Relaxed structures from a DFT study of the reaction O-H* + SiMe3(NMe2) → O-SiMe3* + HNMe2 (first ligand exchange) on Si0.5Ge0.5(100), with OH on each dimer's Si and H on its Ge, on alternate sides of the row

They can include metastable forms and reference structures, such as a clean host or a free molecule. Learned potentials proposed many of the starting structures, and made any amorphous part.

A slab (C5Ge28H39NO4Si29), relaxed in r2SCAN+rVV10 with the first 32 atoms held:
106
Lattice="11.0667 0 0 0 11.0667 0 0 0 27.5" pbc="T T F"
H 3.598 0.842 6.015
H 9.121 0.841 6.005
H 4.704 1.916 6.021
H 10.257 1.954 6.036
H 0.807 3.582 6.037
H 6.372 3.599 6.016
H 1.93 4.685 6.029
H 7.483 4.721 6.046
H 9.133 6.326 6.044
H 3.584 6.371 6
H 4.724 7.489 6.036
H 10.237 7.505 6.044
H 0.831 9.102 6.049
H 6.342 9.119 6.042
H 1.928 10.234 6.016
H 7.467 10.225 6.018
Ge 2.767 0 6.959
Ge 8.3 0 6.959
Si 0 2.767 6.959
Ge 5.533 2.767 6.959
Ge 2.767 5.533 6.959
Si 8.3 5.533 6.959
Si 0 8.3 6.959
Si 5.533 8.3 6.959
Si 1.383 1.383 8.343
Ge 6.917 1.383 8.343
Si 4.15 4.15 8.343
Ge 9.683 4.15 8.343
Si 1.383 6.917 8.343
Si 6.917 6.917 8.343
Ge 4.15 9.683 8.343
Ge 9.683 9.683 8.343
Si 2.723 2.811 9.672
Si 0.047 5.518 9.704
Ge 5.534 5.53 9.719
Ge 2.755 8.275 9.743
Si 8.259 8.305 9.688
Si 5.549 11.05 9.715
Ge 0.002 0.038 9.76
Ge 8.333 2.738 9.787
Ge 4.117 1.391 10.984
Ge 9.663 6.906 10.994
Si 1.368 4.133 11.13
Si 6.932 4.161 11.059
Si 1.396 9.693 11.063
Si 9.718 1.391 11.222
Ge 4.166 6.915 11.218
Ge 6.909 9.669 11.166
Ge 5.532 2.78 12.375
Si 8.272 5.543 12.357
Ge 11.056 8.32 12.387
Si 2.771 11.058 12.353
Si 0.035 2.765 12.562
Ge 2.728 5.495 12.614
Si 5.546 8.3 12.631
Ge 8.345 11.057 12.635
Si 1.452 1.293 13.808
Ge 9.639 4.234 13.83
Si 4.09 9.767 13.82
Ge 6.835 1.433 13.931
Si 6.985 6.839 13.853
Si 9.768 9.605 13.931
Ge 4.221 4.091 13.961
Ge 1.285 6.965 13.951
Si 5.008 0.432 15.108
Ge 3.263 2.167 15.132
Ge 7.794 3.32 15.149
Si 6.077 5.066 15.141
Ge 8.806 7.763 15.129
Ge 2.267 8.888 15.097
Si 0.496 10.608 15.077
Si 10.527 6.001 15.168
H 2.714 8.577 16.538
H 2.827 2.492 16.579
H 8.199 2.974 16.594
O 10.845 5.405 16.649
H 8.365 8.142 16.556
O 5.385 10.948 16.631
O 0.056 11.065 16.618
O 5.776 5.434 16.732
H 4.984 5.949 16.918
H 0.576 0.71 17.001
H 6.022 0.407 17.121
H 2.542 5.742 17.322
H 10.976 6 17.462
H 10.614 8.566 18.03
H 1.281 8.338 18.249
C 2.868 5.988 18.337
H 3.282 6.999 18.34
H 0.462 3.725 18.628
H 3.666 5.294 18.617
C 0.307 8.164 18.706
N 0.088 6.732 18.919
H 9.065 6.938 18.891
Si 1.45 5.791 19.537
C 9.841 6.491 19.519
C 0.914 4.007 19.583
H 9.644 5.421 19.578
H 0.255 8.735 19.644
H 1.784 3.366 19.747
H 0.198 3.798 20.38
H 9.755 6.925 20.524
C 1.956 6.385 21.235
H 2.271 7.431 21.216
H 2.793 5.798 21.62
H 1.136 6.296 21.951

A slab (C5Ge28H39NO4Si29), relaxed in r2SCAN+rVV10 with the first 32 atoms held:
106
Lattice="11.0667 0 0 0 11.0667 0 0 0 27.5" pbc="T T F"
H 3.598 0.842 6.015
H 9.121 0.841 6.005
H 4.704 1.916 6.021
H 10.257 1.954 6.036
H 0.807 3.582 6.037
H 6.372 3.599 6.016
H 1.93 4.685 6.029
H 7.483 4.721 6.046
H 9.133 6.326 6.044
H 3.584 6.371 6
H 4.724 7.489 6.036
H 10.237 7.505 6.044
H 0.831 9.102 6.049
H 6.342 9.119 6.042
H 1.928 10.234 6.016
H 7.467 10.225 6.018
Ge 2.767 0 6.959
Ge 8.3 0 6.959
Si 0 2.767 6.959
Ge 5.533 2.767 6.959
Ge 2.767 5.533 6.959
Si 8.3 5.533 6.959
Si 0 8.3 6.959
Si 5.533 8.3 6.959
Si 1.383 1.383 8.343
Ge 6.917 1.383 8.343
Si 4.15 4.15 8.343
Ge 9.683 4.15 8.343
Si 1.383 6.917 8.343
Si 6.917 6.917 8.343
Ge 4.15 9.683 8.343
Ge 9.683 9.683 8.343
Si 2.723 2.81 9.672
Si 0.047 5.518 9.704
Ge 5.534 5.53 9.719
Ge 2.755 8.275 9.743
Si 8.259 8.305 9.688
Si 5.549 11.05 9.715
Ge 0.002 0.038 9.761
Ge 8.333 2.738 9.787
Ge 4.117 1.391 10.984
Ge 9.662 6.906 10.995
Si 1.367 4.133 11.129
Si 6.932 4.16 11.059
Si 1.396 9.693 11.063
Si 9.718 1.391 11.223
Ge 4.166 6.915 11.218
Ge 6.909 9.669 11.166
Ge 5.532 2.779 12.375
Si 8.272 5.543 12.358
Ge 11.056 8.319 12.387
Si 2.771 11.059 12.352
Si 0.035 2.765 12.562
Ge 2.727 5.495 12.612
Si 5.546 8.3 12.63
Ge 8.345 11.057 12.636
Si 1.452 1.294 13.809
Ge 9.638 4.234 13.831
Si 4.092 9.767 13.818
Ge 6.835 1.433 13.933
Si 6.984 6.839 13.852
Si 9.769 9.605 13.932
Ge 4.22 4.091 13.959
Ge 1.285 6.964 13.951
Si 5.006 0.433 15.109
Ge 3.263 2.168 15.131
Si 6.073 5.067 15.141
Ge 8.804 7.762 15.129
Ge 2.27 8.887 15.095
Si 0.498 10.606 15.077
Ge 7.792 3.321 15.151
Si 10.527 6 15.168
H 2.717 8.578 16.536
H 2.824 2.492 16.578
H 8.195 2.979 16.598
O 10.846 5.406 16.65
H 8.362 8.141 16.555
O 5.377 10.954 16.635
O 0.067 11.054 16.622
O 5.769 5.435 16.732
H 4.967 5.932 16.92
H 0.598 0.688 17.011
H 6.01 0.418 17.125
H 2.527 5.733 17.335
H 10.97 6.006 17.459
H 10.592 8.572 17.977
H 1.259 8.359 18.211
C 2.854 6.008 18.342
H 3.266 7.019 18.315
H 3.653 5.324 18.642
H 0.467 3.744 18.692
C 0.284 8.188 18.666
N 0.072 6.761 18.909
H 9.048 6.947 18.86
Si 1.437 5.84 19.548
C 9.823 6.525 19.506
C 0.907 4.056 19.642
H 9.634 5.456 19.596
H 0.222 8.779 19.59
H 1.777 3.424 19.835
H 0.183 3.869 20.437
H 9.727 6.989 20.497
C 1.944 6.482 21.229
H 2.258 7.528 21.179
H 2.783 5.908 21.631
H 1.125 6.413 21.948

A slab (C5Ge28H39NO4Si29), relaxed in r2SCAN+rVV10 with the first 32 atoms held:
106
Lattice="11.0667 0 0 0 11.0667 0 0 0 27.5" pbc="T T F"
H 3.598 0.842 6.015
H 9.121 0.841 6.005
H 4.704 1.916 6.021
H 10.257 1.954 6.036
H 0.807 3.582 6.037
H 6.372 3.599 6.016
H 1.93 4.685 6.029
H 7.483 4.721 6.046
H 9.133 6.326 6.044
H 3.584 6.371 6
H 4.724 7.489 6.036
H 10.237 7.505 6.044
H 0.831 9.102 6.049
H 6.342 9.119 6.042
H 1.928 10.234 6.016
H 7.467 10.225 6.018
Ge 2.767 0 6.959
Ge 8.3 0 6.959
Si 0 2.767 6.959
Ge 5.533 2.767 6.959
Ge 2.767 5.533 6.959
Si 8.3 5.533 6.959
Si 0 8.3 6.959
Si 5.533 8.3 6.959
Si 1.383 1.383 8.343
Ge 6.917 1.383 8.343
Si 4.15 4.15 8.343
Ge 9.683 4.15 8.343
Si 1.383 6.917 8.343
Si 6.917 6.917 8.343
Ge 4.15 9.683 8.343
Ge 9.683 9.683 8.343
Si 2.722 2.813 9.673
Si 0.049 5.518 9.703
Ge 5.532 5.53 9.719
Ge 2.753 8.274 9.743
Si 8.261 8.305 9.687
Si 5.547 11.053 9.713
Ge 0.004 0.035 9.763
Ge 8.333 2.737 9.786
Ge 4.116 1.395 10.984
Ge 9.669 6.908 10.992
Si 1.368 4.137 11.134
Si 6.932 4.16 11.057
Si 1.395 9.686 11.07
Si 9.722 1.394 11.221
Ge 4.159 6.912 11.22
Ge 6.907 9.672 11.159
Si 8.281 5.54 12.347
Si 2.771 11.059 12.349
Ge 5.532 2.782 12.377
Ge 11.06 8.308 12.404
Si 0.035 2.77 12.564
Ge 2.721 5.498 12.63
Si 5.541 8.303 12.619
Ge 8.344 11.061 12.625
Si 1.451 1.294 13.804
Ge 9.642 4.244 13.833
Si 6.988 6.844 13.822
Si 4.089 9.764 13.812
Ge 6.841 1.435 13.927
Si 9.763 9.613 13.925
Ge 4.216 4.087 13.968
Ge 1.285 6.961 13.993
Si 5.02 0.421 15.097
Ge 3.274 2.148 15.124
Ge 7.785 3.333 15.14
Si 6.063 5.093 15.115
Ge 8.794 7.772 15.115
Ge 2.268 8.903 15.105
Si 0.489 10.614 15.075
Si 10.506 6.009 15.203
H 8.33 8.143 16.54
H 2.725 8.622 16.545
O 0.027 0.007 16.605
H 2.853 2.452 16.577
H 8.185 2.988 16.588
O 5.393 10.942 16.623
O 10.676 5.455 16.716
O 5.632 5.562 16.654
H 6.029 0.405 17.112
H 0.639 0.587 17.067
H 2.857 5.134 17.06
H 6.245 6.169 17.08
H 0.371 5.598 17.383
H 2.888 6.777 17.705
H 1.398 3.482 18.044
C 2.759 5.729 17.975
H 0.219 8.315 17.981
H 3.578 5.435 18.643
N 1.441 5.508 18.577
H 1.786 8.758 18.659
C 1.275 4.099 18.938
C 0.801 8.359 18.905
H 0.273 3.922 19.33
H 9.621 5.943 19.395
H 0.311 9.085 19.561
H 2.015 3.771 19.681
Si 0.875 6.704 19.752
C 10.229 6.179 20.272
H 9.739 6.996 20.807
H 10.23 5.31 20.932
H 3.034 7.083 20.922
C 2.028 6.779 21.223
H 2.107 5.812 21.726
H 1.674 7.504 21.96

A slab (C5Ge28H39NO4Si29), relaxed in r2SCAN+rVV10 with the first 32 atoms held:
106
Lattice="11.0667 0 0 0 11.0667 0 0 0 27.5" pbc="T T F"
H 3.598 0.842 6.015
H 9.121 0.841 6.006
H 4.704 1.916 6.021
H 10.257 1.954 6.036
H 0.807 3.582 6.037
H 6.372 3.599 6.017
H 1.93 4.685 6.029
H 7.483 4.721 6.046
H 9.133 6.326 6.044
H 3.584 6.371 6
H 4.724 7.488 6.036
H 10.237 7.505 6.044
H 0.831 9.102 6.049
H 6.342 9.119 6.042
H 1.928 10.234 6.017
H 7.467 10.225 6.018
Ge 2.767 0 6.959
Ge 8.3 0 6.959
Si 0 2.767 6.959
Ge 5.533 2.767 6.959
Ge 2.767 5.533 6.959
Si 8.3 5.533 6.959
Si 0 8.3 6.959
Si 5.533 8.3 6.959
Si 1.383 1.383 8.343
Ge 6.917 1.383 8.343
Si 4.15 4.15 8.343
Ge 9.683 4.15 8.343
Si 1.383 6.917 8.343
Si 6.917 6.917 8.343
Ge 4.15 9.683 8.343
Ge 9.683 9.683 8.343
Si 2.723 2.81 9.672
Si 0.046 5.518 9.704
Ge 5.534 5.53 9.718
Ge 2.755 8.275 9.743
Si 8.259 8.305 9.688
Si 5.549 11.049 9.715
Ge 0.002 0.038 9.761
Ge 8.333 2.738 9.787
Ge 4.116 1.391 10.984
Ge 9.663 6.906 10.995
Si 1.367 4.133 11.13
Si 6.932 4.16 11.059
Si 1.396 9.693 11.063
Si 9.718 1.391 11.223
Ge 4.166 6.915 11.218
Ge 6.909 9.669 11.166
Ge 5.532 2.779 12.375
Si 8.272 5.543 12.357
Ge 11.056 8.32 12.387
Si 2.771 11.059 12.352
Si 0.034 2.765 12.562
Ge 2.727 5.495 12.613
Si 5.545 8.3 12.631
Ge 8.345 11.057 12.636
Si 1.451 1.294 13.808
Ge 9.638 4.234 13.829
Si 4.09 9.767 13.819
Ge 6.834 1.433 13.932
Si 6.984 6.839 13.852
Si 9.768 9.605 13.932
Ge 4.22 4.091 13.959
Ge 1.285 6.965 13.951
Si 5.005 0.433 15.108
Ge 3.262 2.169 15.131
Si 6.074 5.067 15.14
Ge 8.805 7.762 15.129
Ge 2.267 8.888 15.097
Si 0.497 10.608 15.077
Ge 7.792 3.321 15.15
Si 10.526 6 15.167
H 2.714 8.58 16.538
H 2.825 2.495 16.578
H 8.196 2.978 16.597
O 10.845 5.403 16.648
H 8.363 8.14 16.556
O 5.378 10.951 16.633
O 0.063 11.062 16.62
O 5.768 5.436 16.729
H 4.971 5.944 16.913
H 0.585 0.706 17.002
H 6.003 0.419 17.129
H 2.531 5.746 17.33
H 10.969 6.001 17.458
H 10.588 8.569 18.006
H 1.257 8.353 18.228
C 2.856 6.007 18.341
H 3.266 7.02 18.329
H 3.657 5.321 18.631
H 0.467 3.737 18.658
C 0.284 8.178 18.687
N 0.073 6.747 18.915
H 9.048 6.931 18.871
Si 1.439 5.82 19.543
C 9.825 6.504 19.512
C 0.912 4.033 19.611
H 9.638 5.434 19.592
H 0.227 8.758 19.618
H 1.785 3.4 19.787
H 0.194 3.83 20.407
H 9.73 6.959 20.508
C 1.942 6.438 21.234
H 2.254 7.485 21.201
H 2.781 5.859 21.627
H 1.122 6.356 21.951

A slab (C3Ge28H32O4Si29), relaxed in r2SCAN+rVV10 with the first 32 atoms held:
96
Lattice="11.0667 0 0 0 11.0667 0 0 0 27.5" pbc="T T F"
H 3.598 0.842 6.015
H 9.121 0.841 6.005
H 4.704 1.916 6.021
H 10.257 1.954 6.036
H 0.807 3.582 6.037
H 6.372 3.599 6.016
H 1.93 4.685 6.029
H 7.483 4.721 6.046
H 9.133 6.326 6.044
H 3.584 6.371 6
H 4.724 7.489 6.036
H 10.237 7.505 6.044
H 0.831 9.102 6.049
H 6.342 9.119 6.042
H 1.928 10.234 6.016
H 7.467 10.225 6.018
Ge 2.767 0 6.959
Ge 8.3 0 6.959
Si 0 2.767 6.959
Ge 5.533 2.767 6.959
Ge 2.767 5.533 6.959
Si 8.3 5.533 6.959
Si 0 8.3 6.959
Si 5.533 8.3 6.959
Si 1.383 1.383 8.343
Ge 6.917 1.383 8.343
Si 4.15 4.15 8.343
Ge 9.683 4.15 8.343
Si 1.383 6.917 8.343
Si 6.917 6.917 8.343
Ge 4.15 9.683 8.343
Ge 9.683 9.683 8.343
Si 2.721 2.81 9.675
Si 0.045 5.516 9.704
Ge 5.537 5.529 9.721
Ge 2.755 8.276 9.74
Si 8.258 8.303 9.689
Si 5.545 11.049 9.714
Ge 0.003 0.042 9.761
Ge 8.336 2.74 9.785
Ge 4.112 1.386 10.987
Ge 9.661 6.901 10.995
Si 1.363 4.133 11.134
Si 6.943 4.163 11.061
Si 1.398 9.695 11.06
Si 9.724 1.402 11.223
Ge 4.161 6.912 11.214
Ge 6.903 9.668 11.163
Ge 5.539 2.776 12.362
Si 8.28 5.542 12.374
Ge 11.056 8.32 12.374
Si 2.767 11.054 12.364
Si 0.036 2.771 12.582
Ge 2.722 5.494 12.614
Si 5.535 8.297 12.626
Ge 8.349 11.062 12.616
Si 1.452 1.292 13.828
Si 6.971 6.842 13.849
Si 4.084 9.753 13.829
Ge 6.844 1.429 13.916
Ge 4.224 4.081 13.942
Ge 9.648 4.246 13.874
Ge 1.287 6.981 13.95
Si 9.771 9.616 13.903
Si 5.028 0.415 15.093
Ge 3.3 2.147 15.114
Ge 7.775 3.322 15.149
Si 6.058 5.07 15.137
Ge 8.766 7.812 15.111
Ge 2.255 8.894 15.122
Si 0.481 10.606 15.09
Si 10.495 6.09 15.167
H 2.681 5.116 16.446
H 0.443 2.842 16.539
H 8.354 8.18 16.542
H 2.93 2.458 16.574
H 8.148 2.97 16.602
H 2.665 8.571 16.57
O 5.391 10.946 16.62
O 0.023 11.012 16.629
O 5.735 5.436 16.72
O 10.782 5.748 16.739
H 4.849 5.753 16.925
H 0.299 0.805 16.963
H 5.991 0.424 17.135
C 2.433 5.326 17.491
C 0.294 3.106 17.592
H 2.618 6.386 17.684
Si 0.639 4.927 17.826
H 10.328 2.872 17.859
H 3.098 4.731 18.123
H 0.965 2.496 18.205
C 0.139 5.484 19.523
H 0.307 6.556 19.646
H 10.146 5.289 19.698
H 0.709 4.964 20.297

A slab (C3Ge28H32O4Si29), relaxed in r2SCAN+rVV10 with the first 32 atoms held:
96
Lattice="11.0667 0 0 0 11.0667 0 0 0 27.5" pbc="T T F"
H 3.598 0.842 6.015
H 9.121 0.841 6.005
H 4.704 1.916 6.021
H 10.257 1.954 6.036
H 0.807 3.582 6.037
H 6.372 3.599 6.016
H 1.93 4.685 6.029
H 7.483 4.721 6.046
H 9.133 6.326 6.044
H 3.584 6.371 6
H 4.724 7.489 6.036
H 10.237 7.505 6.044
H 0.831 9.102 6.049
H 6.342 9.119 6.042
H 1.928 10.234 6.016
H 7.467 10.225 6.018
Ge 2.767 0 6.959
Ge 8.3 0 6.959
Si 0 2.767 6.959
Ge 5.533 2.767 6.959
Ge 2.767 5.533 6.959
Si 8.3 5.533 6.959
Si 0 8.3 6.959
Si 5.533 8.3 6.959
Si 1.383 1.383 8.343
Ge 6.917 1.383 8.343
Si 4.15 4.15 8.343
Ge 9.683 4.15 8.343
Si 1.383 6.917 8.343
Si 6.917 6.917 8.343
Ge 4.15 9.683 8.343
Ge 9.683 9.683 8.343
Si 2.721 2.81 9.675
Si 0.046 5.515 9.704
Ge 5.538 5.529 9.722
Ge 2.755 8.276 9.74
Si 8.257 8.303 9.688
Si 5.544 11.05 9.714
Ge 0.002 0.043 9.761
Ge 8.335 2.741 9.785
Ge 4.112 1.387 10.988
Ge 9.659 6.899 10.993
Si 1.363 4.131 11.134
Si 6.942 4.163 11.065
Si 1.4 9.697 11.058
Si 9.722 1.403 11.223
Ge 4.161 6.912 11.215
Ge 6.902 9.668 11.162
Ge 5.538 2.775 12.366
Si 8.282 5.541 12.378
Ge 11.059 8.317 12.367
Si 2.767 11.056 12.364
Ge 8.342 -0.001 12.613
Si 0.035 2.771 12.583
Ge 2.726 5.49 12.613
Si 5.535 8.298 12.627
Si 1.453 1.295 13.828
Si 4.087 9.758 13.83
Ge 6.84 1.43 13.923
Ge 4.223 4.077 13.947
Ge 9.649 4.244 13.881
Si 6.968 6.84 13.85
Ge 1.29 6.977 13.942
Si 9.77 9.618 13.888
Si 5.019 0.423 15.102
Ge 3.284 2.152 15.131
Si 6.056 5.07 15.142
Ge 8.774 7.809 15.1
Ge 2.256 8.891 15.112
Si 0.487 10.606 15.069
Ge 7.777 3.322 15.156
Si 10.505 6.088 15.168
H 2.667 5.029 16.445
H 8.372 8.186 16.536
O 0.104 0.066 16.599
H 2.89 2.466 16.583
H 8.158 2.966 16.606
H 2.656 8.58 16.566
O 5.391 10.94 16.624
O 5.721 5.453 16.718
O 10.796 5.773 16.74
H 0.358 2.774 16.939
H 4.804 5.659 16.93
H 10.623 10.545 17.126
H 5.804 0.505 17.218
C 2.456 5.355 17.469
H 2.684 6.421 17.55
C 0.246 3.238 17.922
Si 0.659 5.047 17.894
H 3.112 4.799 18.145
H 10.275 3.09 18.233
H 0.885 2.682 18.612
C 0.243 5.869 19.509
H 0.459 6.939 19.471
H 10.25 5.748 19.744
H 0.819 5.44 20.332

A slab (C3Ge28H32O4Si29), relaxed in r2SCAN+rVV10 with the first 32 atoms held:
96
Lattice="11.0667 0 0 0 11.0667 0 0 0 27.5" pbc="T T F"
H 3.598 0.842 6.015
H 9.121 0.841 6.005
H 4.704 1.916 6.021
H 10.257 1.954 6.036
H 0.807 3.582 6.037
H 6.372 3.599 6.016
H 1.93 4.685 6.029
H 7.483 4.721 6.046
H 9.133 6.326 6.044
H 3.584 6.371 6
H 4.724 7.489 6.036
H 10.237 7.505 6.044
H 0.831 9.102 6.049
H 6.342 9.119 6.042
H 1.928 10.234 6.016
H 7.467 10.225 6.018
Ge 2.767 0 6.959
Ge 8.3 0 6.959
Si 0 2.767 6.959
Ge 5.533 2.767 6.959
Ge 2.767 5.533 6.959
Si 8.3 5.533 6.959
Si 0 8.3 6.959
Si 5.533 8.3 6.959
Si 1.383 1.383 8.343
Ge 6.917 1.383 8.343
Si 4.15 4.15 8.343
Ge 9.683 4.15 8.343
Si 1.383 6.917 8.343
Si 6.917 6.917 8.343
Ge 4.15 9.683 8.343
Ge 9.683 9.683 8.343
Si 2.722 2.811 9.672
Si 0.046 5.519 9.704
Ge 5.536 5.529 9.72
Ge 2.757 8.274 9.742
Si 8.258 8.305 9.688
Si 5.548 11.05 9.715
Ge 0.002 0.04 9.76
Ge 8.333 2.739 9.788
Ge 4.117 1.392 10.983
Ge 9.66 6.904 10.995
Si 1.366 4.135 11.13
Si 6.934 4.161 11.065
Si 1.397 9.693 11.059
Si 9.718 1.393 11.222
Ge 4.168 6.914 11.219
Ge 6.907 9.668 11.166
Si 2.771 11.058 12.348
Ge 5.532 2.778 12.377
Si 8.272 5.545 12.368
Ge 11.053 8.323 12.38
Si 0.035 2.768 12.563
Ge 2.73 5.494 12.614
Si 5.547 8.297 12.634
Ge 8.343 11.057 12.63
Si 1.448 1.292 13.802
Ge 9.64 4.234 13.842
Si 4.092 9.768 13.814
Ge 6.839 1.433 13.931
Si 6.981 6.837 13.865
Ge 1.293 6.979 13.943
Si 9.762 9.604 13.925
Ge 4.218 4.087 13.962
Si 5.013 0.427 15.104
Ge 3.265 2.153 15.122
Ge 8.8 7.77 15.138
Ge 2.265 8.906 15.097
Si 0.486 10.61 15.067
Ge 7.788 3.323 15.154
Si 6.064 5.065 15.153
Si 10.532 6.022 15.154
H 2.686 8.613 16.548
H 2.827 2.452 16.574
H 8.195 2.974 16.598
H 8.38 8.143 16.567
O 5.375 10.937 16.625
O 0.026 11.044 16.604
O 5.741 5.436 16.734
O 10.881 5.498 16.661
H 2.747 6.289 16.761
H 4.837 5.687 16.949
H 5.996 0.394 17.139
H 0.652 0.516 17.096
H 2.741 4.639 17.42
C 2.495 5.682 17.636
H 0.444 8.32 17.776
Si 0.673 5.857 18.028
H 3.108 6.018 18.477
C 0.255 7.588 18.565
H 10.265 7.661 18.834
H 0.382 3.593 18.963
C 0.171 4.608 19.309
H 0.844 7.888 19.436
H 10.168 4.673 19.516
H 0.707 4.76 20.248

A slab (C3Ge28H32O4Si29), relaxed in r2SCAN+rVV10 with the first 32 atoms held:
96
Lattice="11.0667 0 0 0 11.0667 0 0 0 27.5" pbc="T T F"
H 3.598 0.842 6.015
H 9.121 0.841 6.006
H 4.704 1.916 6.021
H 10.257 1.954 6.036
H 0.807 3.582 6.037
H 6.372 3.599 6.017
H 1.93 4.685 6.029
H 7.483 4.721 6.046
H 9.133 6.326 6.044
H 3.584 6.371 6
H 4.724 7.488 6.036
H 10.237 7.505 6.044
H 0.831 9.102 6.049
H 6.342 9.119 6.042
H 1.928 10.234 6.017
H 7.467 10.225 6.018
Ge 2.767 0 6.959
Ge 8.3 0 6.959
Si 0 2.767 6.959
Ge 5.533 2.767 6.959
Ge 2.767 5.533 6.959
Si 8.3 5.533 6.959
Si 0 8.3 6.959
Si 5.533 8.3 6.959
Si 1.383 1.383 8.343
Ge 6.917 1.383 8.343
Si 4.15 4.15 8.343
Ge 9.683 4.15 8.343
Si 1.383 6.917 8.343
Si 6.917 6.917 8.343
Ge 4.15 9.683 8.343
Ge 9.683 9.683 8.343
Si 2.721 2.81 9.675
Si 0.046 5.516 9.704
Ge 5.537 5.529 9.721
Ge 2.755 8.276 9.74
Si 8.257 8.303 9.689
Si 5.546 11.049 9.714
Ge 0.003 0.042 9.76
Ge 8.336 2.739 9.785
Ge 4.112 1.386 10.986
Ge 9.661 6.901 10.995
Si 1.363 4.133 11.134
Si 6.942 4.162 11.062
Si 1.398 9.695 11.059
Si 9.724 1.402 11.223
Ge 4.16 6.912 11.215
Ge 6.903 9.668 11.164
Ge 5.539 2.775 12.362
Si 8.279 5.542 12.374
Ge 11.056 8.32 12.373
Si 2.767 11.054 12.361
Si 0.037 2.772 12.581
Ge 2.722 5.494 12.616
Si 5.535 8.296 12.625
Ge 8.348 11.063 12.614
Si 1.452 1.291 13.825
Si 6.97 6.841 13.848
Si 4.083 9.754 13.825
Ge 6.845 1.43 13.917
Ge 4.225 4.081 13.944
Ge 9.649 4.247 13.874
Si 9.768 9.615 13.9
Ge 1.287 6.982 13.95
Si 5.03 0.413 15.09
Ge 3.299 2.144 15.114
Ge 7.778 3.321 15.149
Si 6.061 5.068 15.138
Ge 8.765 7.812 15.11
Ge 2.254 8.898 15.12
Si 0.476 10.608 15.085
Si 10.495 6.091 15.168
H 2.685 5.095 16.441
H 8.355 8.18 16.542
H 2.925 2.455 16.574
H 0.442 2.841 16.587
H 8.155 2.966 16.601
H 2.667 8.575 16.568
O 5.398 10.93 16.612
O 11.06 11.023 16.614
O 5.742 5.431 16.723
O 10.782 5.752 16.74
H 4.871 5.789 16.923
H 0.351 0.769 16.987
H 5.982 0.413 17.14
C 2.439 5.336 17.48
C 0.298 3.123 17.635
H 2.627 6.401 17.642
Si 0.647 4.947 17.834
H 10.333 2.895 17.91
H 3.106 4.758 18.126
H 0.969 2.523 18.256
C 0.162 5.541 19.523
H 0.329 6.616 19.618
H 10.171 5.348 19.715
H 0.742 5.041 20.302

A slab (C3Ge28H32O4Si29), relaxed in r2SCAN+rVV10 with the first 32 atoms held:
96
Lattice="11.0667 0 0 0 11.0667 0 0 0 27.5" pbc="T T F"
H 3.598 0.842 6.015
H 9.121 0.841 6.005
H 4.704 1.916 6.021
H 10.257 1.954 6.036
H 0.807 3.582 6.037
H 6.372 3.599 6.016
H 1.93 4.685 6.029
H 7.483 4.721 6.046
H 9.133 6.326 6.044
H 3.584 6.371 6
H 4.724 7.489 6.036
H 10.237 7.505 6.044
H 0.831 9.102 6.049
H 6.342 9.119 6.042
H 1.928 10.234 6.016
H 7.467 10.225 6.018
Ge 2.767 0 6.959
Ge 8.3 0 6.959
Si 0 2.767 6.959
Ge 5.533 2.767 6.959
Ge 2.767 5.533 6.959
Si 8.3 5.533 6.959
Si 0 8.3 6.959
Si 5.533 8.3 6.959
Si 1.383 1.383 8.343
Ge 6.917 1.383 8.343
Si 4.15 4.15 8.343
Ge 9.683 4.15 8.343
Si 1.383 6.917 8.343
Si 6.917 6.917 8.343
Ge 4.15 9.683 8.343
Ge 9.683 9.683 8.343
Si 2.72 2.809 9.674
Si 0.047 5.516 9.703
Ge 5.54 5.529 9.721
Ge 2.756 8.276 9.742
Si 8.256 8.303 9.688
Si 5.545 11.051 9.715
Ge 0.003 0.043 9.759
Ge 8.335 2.738 9.787
Ge 4.11 1.387 10.988
Ge 9.662 6.902 10.991
Si 1.363 4.131 11.133
Si 6.941 4.16 11.065
Si 1.399 9.7 11.058
Si 9.722 1.396 11.225
Ge 4.167 6.914 11.216
Ge 6.903 9.669 11.162
Ge 5.527 2.782 12.366
Si 8.29 5.535 12.372
Ge 11.052 8.329 12.367
Si 2.769 11.053 12.366
Si 0.037 2.764 12.578
Ge 2.726 5.495 12.608
Si 5.538 8.304 12.631
Ge 8.343 11.057 12.622
Si 1.451 1.288 13.824
Si 6.987 6.844 13.837
Si 4.079 9.753 13.84
Ge 6.828 1.426 13.91
Ge 9.651 4.231 13.876
Ge 1.295 6.992 13.921
Si 9.769 9.611 13.914
Ge 4.212 4.085 13.954
Si 5.015 0.424 15.103
Ge 3.277 2.16 15.131
Ge 7.753 3.322 15.131
Si 6.044 5.094 15.118
Ge 8.8 7.775 15.118
Ge 2.253 8.883 15.132
Si 0.482 10.605 15.09
Si 10.555 6.054 15.155
H 8.366 8.146 16.549
H 2.879 2.486 16.583
H 8.112 2.944 16.583
H 2.656 8.522 16.571
O 5.4 10.942 16.622
O 11.054 11.048 16.61
O 5.598 5.526 16.658
O 11.012 5.685 16.674
H 0.451 0.715 17.025
H 10.379 2.743 17.135
H 6.098 6.238 17.068
H 5.96 0.447 17.154
H 0.981 2.956 17.703
C 10.997 3.142 17.943
H 8.253 4.99 17.921
Si 10.725 4.979 18.137
C 8.975 5.366 18.651
H 8.836 6.446 18.744
H 10.751 2.596 18.858
H 1.908 5.514 18.992
C 0.886 5.701 19.329
H 0.757 6.782 19.415
H 8.732 4.912 19.614
H 0.776 5.269 20.327
